Relaxed surfaces of Eu2SiO4 (Pnma)

Miller indices refer to the conventional cell with roughly a = 7.1 Å, b = 5.6 Å, c = 9.8 Å. A slab's termination, or an adsorbate's site, needn't be the most stable one. Unless it was free, the lattice is the bulk crystal's, which may come from another functional.

A (101) slab (16 Eu, 32 O and 8 Si atoms, net moment 112 μB), relaxed in RPBE with the first 40 atoms held:
56
Lattice="5.7002 0 0 0 12.4419 0 0 0 26.6296" pbc="T T F"
O 0.018 0.118 6.709
O 2.832 0.118 6.709
Eu 4.275 5.438 6.794
O 1.425 5.753 6.921
Eu 4.275 10.75 7.281
Si 1.425 12.204 7.465
O 1.425 10.538 7.809
Eu 4.275 1.657 7.93
Eu 1.425 7.963 8.006
O 0.02 3.823 8.216
O 2.83 3.823 8.216
Si 1.425 4.717 8.222
O 4.275 6.762 8.681
O 1.425 0.545 8.948
O 4.275 11.804 9.511
O 1.425 5.649 9.605
Si 4.275 7.781 9.963
O 2.909 8.716 10.016
O 5.641 8.716 10.016
Eu 4.275 4.571 10.284
Eu 1.425 10.807 10.305
O 4.275 1.91 10.508
Eu 1.425 1.954 10.751
Si 4.275 0.272 10.877
O 4.275 6.893 11.387
Eu 1.425 7.107 11.509
O 2.909 0.014 11.777
O 5.641 0.014 11.777
O 0.059 4.153 12.352
O 2.791 4.153 12.352
Eu 4.275 9.503 12.621
O 1.425 9.717 12.743
Si 1.425 3.895 13.253
Eu 4.275 2.213 13.379
O 1.425 2.258 13.622
Eu 4.275 5.802 13.825
Eu 1.425 12.039 13.846
O 0.059 7.893 14.113
O 2.791 7.893 14.113
Si 1.425 8.829 14.167
O 4.275 10.953 14.472
O 1.425 4.826 14.603
O 4.275 3.62 15.18
O 1.425 9.847 15.447
O 2.872 0.331 15.884
O 5.678 0.331 15.884
Si 4.275 11.875 15.868
Eu 4.275 8.626 16.122
Eu 1.425 2.505 16.196
O 4.275 6.065 16.322
Si 4.275 4.4 16.664
Eu 1.425 5.855 16.843
O 4.275 10.84 17.17
Eu 1.425 11.164 17.329
O 2.867 4.042 17.416
O 5.683 4.042 17.416

A (101) slab with H added as an adsorbate (16 Eu, 1 H, 32 O and 8 Si atoms, net moment 112.6 μB), relaxed in RPBE with the first 40 atoms held:
57
Lattice="5.7002 0 0 0 12.4419 0 0 0 26.6296" pbc="T T F"
O 0.018 0.118 6.709
O 2.832 0.118 6.709
Eu 4.275 5.438 6.794
O 1.425 5.753 6.921
Eu 4.275 10.75 7.281
Si 1.425 12.204 7.465
O 1.425 10.538 7.809
Eu 4.275 1.657 7.93
Eu 1.425 7.963 8.006
O 0.02 3.823 8.216
O 2.83 3.823 8.216
Si 1.425 4.717 8.222
O 4.275 6.762 8.681
O 1.425 0.545 8.948
O 4.275 11.804 9.511
O 1.425 5.649 9.605
Si 4.275 7.781 9.963
O 2.909 8.716 10.016
O 5.641 8.716 10.016
Eu 4.275 4.571 10.284
Eu 1.425 10.807 10.305
O 4.275 1.91 10.508
Eu 1.425 1.954 10.751
Si 4.275 0.272 10.877
O 4.275 6.893 11.387
Eu 1.425 7.107 11.509
O 2.909 0.014 11.777
O 5.641 0.014 11.777
O 0.059 4.153 12.352
O 2.791 4.153 12.352
Eu 4.275 9.503 12.621
O 1.425 9.717 12.743
Si 1.425 3.895 13.253
Eu 4.275 2.213 13.379
O 1.425 2.258 13.622
Eu 4.275 5.802 13.825
Eu 1.425 12.039 13.846
O 0.059 7.893 14.113
O 2.791 7.893 14.113
Si 1.425 8.829 14.167
O 4.417 10.952 14.507
O 1.424 4.815 14.615
O 4.226 3.571 15.337
O 1.449 9.842 15.455
O 2.995 0.459 15.718
Si 4.337 11.933 15.857
O 0.073 0.327 15.981
Eu 1.473 2.428 16.146
Eu 4.326 8.738 16.119
O 4.187 6.046 16.383
Si 4.458 4.436 16.709
Eu 1.547 6.043 16.693
O 4.116 10.939 17.175
O 0.18 4.176 17.439
Eu 1.604 11.145 17.367
O 3.132 3.952 17.711
H 3.32 3.943 18.664

A (101) slab (16 Eu, 32 O and 8 Si atoms, net moment 112 μB), relaxed in RPBE with the first 40 atoms held:
56
Lattice="5.7002 0 0 0 12.4419 0 0 0 26.6296" pbc="T T F"
O 0.018 0.118 6.709
O 2.832 0.118 6.709
Eu 4.275 5.438 6.794
O 1.425 5.753 6.921
Eu 4.275 10.75 7.281
Si 1.425 12.204 7.465
O 1.425 10.538 7.809
Eu 4.275 1.657 7.93
Eu 1.425 7.963 8.006
O 0.02 3.823 8.216
O 2.83 3.823 8.216
Si 1.425 4.717 8.222
O 4.275 6.762 8.681
O 1.425 0.545 8.948
O 4.275 11.804 9.511
O 1.425 5.649 9.605
Si 4.275 7.781 9.963
O 2.909 8.716 10.016
O 5.641 8.716 10.016
Eu 4.275 4.571 10.284
Eu 1.425 10.807 10.305
O 4.275 1.91 10.508
Eu 1.425 1.954 10.751
Si 4.275 0.272 10.877
O 4.275 6.893 11.387
Eu 1.425 7.107 11.509
O 2.909 0.014 11.777
O 5.641 0.014 11.777
O 0.059 4.153 12.352
O 2.791 4.153 12.352
Eu 4.275 9.503 12.621
O 1.425 9.717 12.743
Si 1.425 3.895 13.253
Eu 4.275 2.213 13.379
O 1.425 2.258 13.622
Eu 4.275 5.802 13.825
Eu 1.425 12.039 13.846
O 0.059 7.893 14.113
O 2.791 7.893 14.113
Si 1.425 8.829 14.167
O 4.405 10.944 14.473
O 1.422 4.827 14.603
O 4.259 3.628 15.176
O 1.457 9.842 15.451
O 2.974 0.398 15.756
Si 4.332 11.883 15.855
O 0.064 0.279 15.977
Eu 4.294 8.629 16.115
Eu 1.481 2.506 16.194
O 4.289 6.07 16.321
Si 4.291 4.404 16.662
Eu 1.441 5.859 16.839
O 4.126 10.856 17.152
Eu 1.605 11.157 17.333
O 0.005 4.042 17.396
O 2.889 4.048 17.43

A (001) slab (16 Eu, 32 O and 8 Si atoms, net moment 112 μB), relaxed in r2SCAN with the first 28 atoms held:
56
Lattice="5.5425 0 0 0 7.063 0 0 0 34.0539" pbc="T T F"
Eu 1.386 3.583 12.641
O 2.822 5.699 13.092
O 5.492 5.699 13.092
O 1.386 1.343 13.81
O 4.157 3.481 13.812
Si 4.157 5.099 13.806
Eu 4.157 1.086 13.854
Si 1.386 1.964 15.337
O 1.386 3.582 15.331
O 4.157 5.72 15.332
Eu 1.386 5.977 15.289
O 0.051 1.364 16.051
O 2.72 1.364 16.051
Eu 4.157 3.48 16.501
Eu 4.157 7.012 17.552
O 0.051 4.895 18.003
O 2.72 4.895 18.003
O 1.386 0.051 18.723
O 4.157 2.189 18.721
Si 1.386 5.495 18.717
Eu 1.386 2.445 18.765
Si 4.157 1.568 20.248
Eu 4.157 4.618 20.2
O 1.386 4.874 20.244
O 4.157 7.012 20.242
O 2.822 2.168 20.962
O 5.492 2.168 20.962
Eu 1.386 0.051 21.413
Eu 4.157 6.773 7.818
O 0.035 4.894 8.336
O 2.736 4.894 8.336
O 4.157 1.955 8.84
O 1.386 0.083 8.94
Eu 1.386 2.512 8.885
Si 1.386 5.516 8.969
Si 4.157 1.49 10.4
Eu 4.157 4.516 10.351
O 1.386 4.922 10.525
O 4.157 6.934 10.517
O 2.833 2.151 11.114
O 5.481 2.151 11.114
Eu 1.386 0.063 11.585
Eu 1.386 3.594 22.469
O 2.833 5.682 22.939
O 5.481 5.682 22.939
O 1.386 1.391 23.529
O 4.157 3.402 23.537
Eu 4.157 0.985 23.703
Si 4.157 5.021 23.654
Si 1.386 1.984 25.085
O 1.386 3.614 25.114
O 4.157 5.486 25.214
Eu 1.386 6.044 25.169
O 0.035 1.362 25.718
O 2.736 1.362 25.718
Eu 4.157 3.241 26.236

A (101) slab (16 Eu, 32 O and 8 Si atoms, net moment 112 μB), relaxed in r2SCAN with the first 24 atoms held:
56
Lattice="5.5425 0 0 0 12.0982 0 0 0 26.4417" pbc="T T F"
Si 4.157 7.586 11.18
O 2.822 8.516 11.25
O 5.492 8.516 11.25
Eu 4.157 4.452 11.439
Eu 1.386 10.561 11.522
O 4.157 1.896 11.686
Eu 1.386 2.01 11.92
Si 4.157 0.294 12.074
O 4.157 6.709 12.575
Eu 1.386 6.894 12.758
O 2.822 0.064 12.977
O 5.492 0.064 12.977
O 0.051 4.059 13.464
O 2.72 4.059 13.464
Eu 4.157 9.327 13.684
O 1.386 9.513 13.867
Si 1.386 3.83 14.368
Eu 4.157 2.113 14.522
O 1.386 2.228 14.755
Eu 4.157 5.66 14.919
Eu 1.386 11.77 15.003
O 0.051 7.706 15.192
O 2.72 7.706 15.192
Si 1.386 8.636 15.262
O 2.773 0.085 7.951
O 5.541 0.085 7.951
Eu 4.157 5.299 8.007
O 1.386 5.583 8.198
Eu 4.157 10.366 8.563
Si 1.386 11.863 8.696
O 1.386 10.231 9.072
Eu 4.157 1.593 9.176
Eu 1.386 7.748 9.292
O 0.012 3.686 9.474
O 2.759 3.686 9.474
Si 1.386 4.572 9.484
O 4.157 6.596 9.905
O 1.386 0.573 10.142
O 4.157 11.437 10.769
O 1.386 5.484 10.861
O 4.157 10.737 15.581
O 1.386 4.785 15.673
O 4.157 3.551 16.3
O 1.386 9.625 16.537
O 2.783 0.438 16.968
O 5.53 0.438 16.968
Si 4.157 11.649 16.958
Eu 4.157 8.474 17.15
Eu 1.386 2.53 17.266
O 4.157 5.99 17.369
Si 4.157 4.358 17.746
Eu 1.386 5.856 17.879
O 4.157 10.639 18.243
Eu 1.386 10.922 18.435
O 0.002 4.038 18.49
O 2.769 4.038 18.49

A (011) slab (24 Eu, 48 O and 12 Si atoms, net moment 168 μB), relaxed in r2SCAN with the first 32 atoms held:
84
Lattice="7.063 0 0 0 11.2783 0 0 0 29.4247" pbc="T T F"
Eu 0.051 3.724 12.041
Eu 3.48 9.363 12.041
Eu 3.583 4.639 12.557
Eu 7.012 10.278 12.557
O 2.189 0.018 13.132
O 2.168 2.625 13.07
O 1.343 5.657 13.132
O 1.364 8.264 13.07
Si 1.568 1.348 13.882
Eu 4.618 1.306 13.858
O 7.012 1.343 13.879
Eu 5.977 6.945 13.858
Si 1.964 6.987 13.882
O 3.582 6.982 13.879
O 5.699 4.326 14.03
O 4.895 9.965 14.03
O 2.168 1.313 15.395
O 1.364 6.953 15.395
O 3.481 4.296 15.546
Si 5.099 4.291 15.543
O 0.051 9.936 15.546
Si 5.495 9.931 15.543
Eu 1.086 4.333 15.566
Eu 2.445 9.972 15.566
O 5.72 5.621 16.293
O 4.874 11.26 16.293
O 5.699 3.014 16.355
O 4.895 8.653 16.355
Eu 0.051 1 16.868
Eu 3.48 6.639 16.868
Eu 3.583 1.915 17.384
Eu 7.012 7.555 17.384
Eu 0.347 1.697 7.712
Eu 3.184 7.336 7.712
O 2.664 5.174 8.264
O 0.868 10.813 8.264
O 0.134 4.037 8.651
O 3.397 9.676 8.651
O 2.341 2.607 8.752
O 1.191 8.247 8.752
O 5.404 1.475 9.006
Eu 4.83 4.031 9.032
Si 1.716 4.1 9.034
O 5.19 7.114 9.006
Si 1.816 9.739 9.034
Eu 5.764 9.67 9.032
Si 5.642 1.357 10.603
O 1.881 4.431 10.638
Si 4.952 6.997 10.603
O 1.651 10.07 10.638
Eu 2.502 1.231 10.697
Eu 1.029 6.87 10.697
O 0.15 1.462 10.974
O 3.381 7.101 10.974
O 5.593 5.606 11.215
O 5.001 11.245 11.215
O 4.829 2.604 11.35
O 5.766 8.243 11.35
O 1.297 3.035 18.074
O 2.234 8.674 18.074
O 2.062 0.033 18.209
O 1.47 5.672 18.209
O 3.682 4.178 18.451
O 6.913 9.817 18.451
Eu 6.034 4.408 18.727
Eu 4.561 10.048 18.727
O 5.412 1.209 18.787
Si 2.11 4.282 18.821
O 5.182 6.848 18.787
Si 1.421 9.921 18.821
Si 5.247 1.54 20.391
Eu 1.299 1.609 20.393
O 1.873 4.164 20.419
Eu 2.233 7.248 20.393
Si 5.347 7.179 20.391
O 1.659 9.804 20.419
O 5.872 3.032 20.672
O 4.722 8.671 20.672
O 3.666 1.602 20.774
O 6.929 7.241 20.774
O 6.195 0.465 21.161
O 4.399 6.104 21.161
Eu 3.879 3.943 21.712
Eu 6.716 9.582 21.712

A (013) slab (32 Eu, 64 O and 16 Si atoms, net moment 224 μB), relaxed in r2SCAN with the first 48 atoms held:
112
Lattice="7.063 0 0 0 19.312 0 0 0 26.6371" pbc="T T F"
Eu 3.48 9.445 11.457
Eu 0.051 19.101 11.457
Eu 5.977 6.442 11.822
O 1.364 7.979 11.799
Eu 4.618 16.098 11.822
O 2.168 17.635 11.799
Si 1.964 6.466 11.863
O 3.582 6.463 11.858
Si 1.568 16.122 11.863
O 7.012 16.119 11.858
O 5.699 1.789 12.019
Eu 1.086 3.326 11.996
O 3.481 3.305 11.96
Si 5.099 3.302 11.955
O 4.895 11.445 12.019
O 0.051 12.961 11.96
Eu 2.445 12.982 11.996
Si 5.495 12.958 11.955
Eu 3.583 0.323 12.362
Eu 7.012 9.979 12.362
O 1.364 5.68 13.157
O 2.168 15.336 13.157
O 5.72 4.078 13.269
O 4.874 13.734 13.269
O 1.343 0.918 13.368
O 2.189 10.574 13.368
O 4.895 8.972 13.48
O 5.699 18.628 13.48
Eu 3.48 4.673 14.276
Eu 0.051 14.329 14.276
Eu 5.977 1.67 14.641
O 1.364 3.207 14.618
Eu 4.618 11.326 14.641
O 2.168 12.863 14.618
Si 1.964 1.694 14.682
O 3.582 1.691 14.677
O 7.012 11.347 14.677
Si 1.568 11.35 14.682
O 4.895 6.673 14.838
O 0.051 8.188 14.779
Eu 2.445 8.21 14.815
Si 5.495 8.186 14.774
O 5.699 16.329 14.838
O 3.481 17.844 14.779
Si 5.099 17.842 14.774
Eu 1.086 17.866 14.815
Eu 7.012 5.207 15.181
Eu 3.583 14.863 15.181
Eu 4.944 1.334 7.649
Eu 5.65 10.99 7.649
O 5.768 8.732 7.933
O 4.826 18.388 7.933
O 2.575 0.988 7.987
O 0.956 10.644 7.987
O 0.003 1.898 8.592
O 3.528 11.554 8.592
Eu 6.988 4.455 8.74
Eu 3.607 14.111 8.74
Si 1.596 1.811 8.985
Si 1.936 11.467 8.985
O 2.024 3.372 9.183
Si 5.053 7.971 9.161
Eu 1.002 8.52 9.154
O 1.507 13.028 9.183
Si 5.542 17.627 9.161
Eu 2.529 18.176 9.154
O 5.623 6.436 9.258
O 3.426 7.988 9.259
O 4.972 16.092 9.258
O 0.105 17.644 9.259
Eu 3.568 5.079 9.65
Eu 7.026 14.735 9.65
O 1.798 1.017 10.435
O 1.734 10.673 10.435
O 5.698 8.673 10.546
O 4.897 18.329 10.546
O 1.334 5.677 10.564
O 2.197 15.333 10.564
O 5.695 4.136 10.695
O 4.899 13.792 10.695
O 1.368 0.86 15.942
O 2.164 10.516 15.942
O 2.166 5.979 16.091
O 4.866 8.975 16.073
O 1.365 15.635 16.091
O 5.729 18.631 16.073
O 5.265 3.979 16.202
O 5.329 13.635 16.202
Eu 0.037 9.573 16.987
Eu 3.495 19.229 16.987
O 6.958 6.664 17.378
O 2.091 8.216 17.379
O 3.637 16.32 17.378
O 1.44 17.872 17.379
O 5.039 1.624 17.454
Eu 4.534 6.132 17.484
Si 1.521 6.681 17.476
O 5.556 11.28 17.454
Eu 6.061 15.788 17.484
Si 2.01 16.337 17.476
Si 5.467 3.185 17.652
Si 5.127 12.841 17.652
Eu 0.075 0.541 17.897
Eu 3.456 10.197 17.897
O 7.06 3.098 18.045
O 3.535 12.754 18.045
O 4.488 4.008 18.65
O 6.107 13.664 18.65
O 2.237 5.92 18.705
O 1.295 15.576 18.705
Eu 2.119 3.662 18.988
Eu 1.412 13.318 18.988
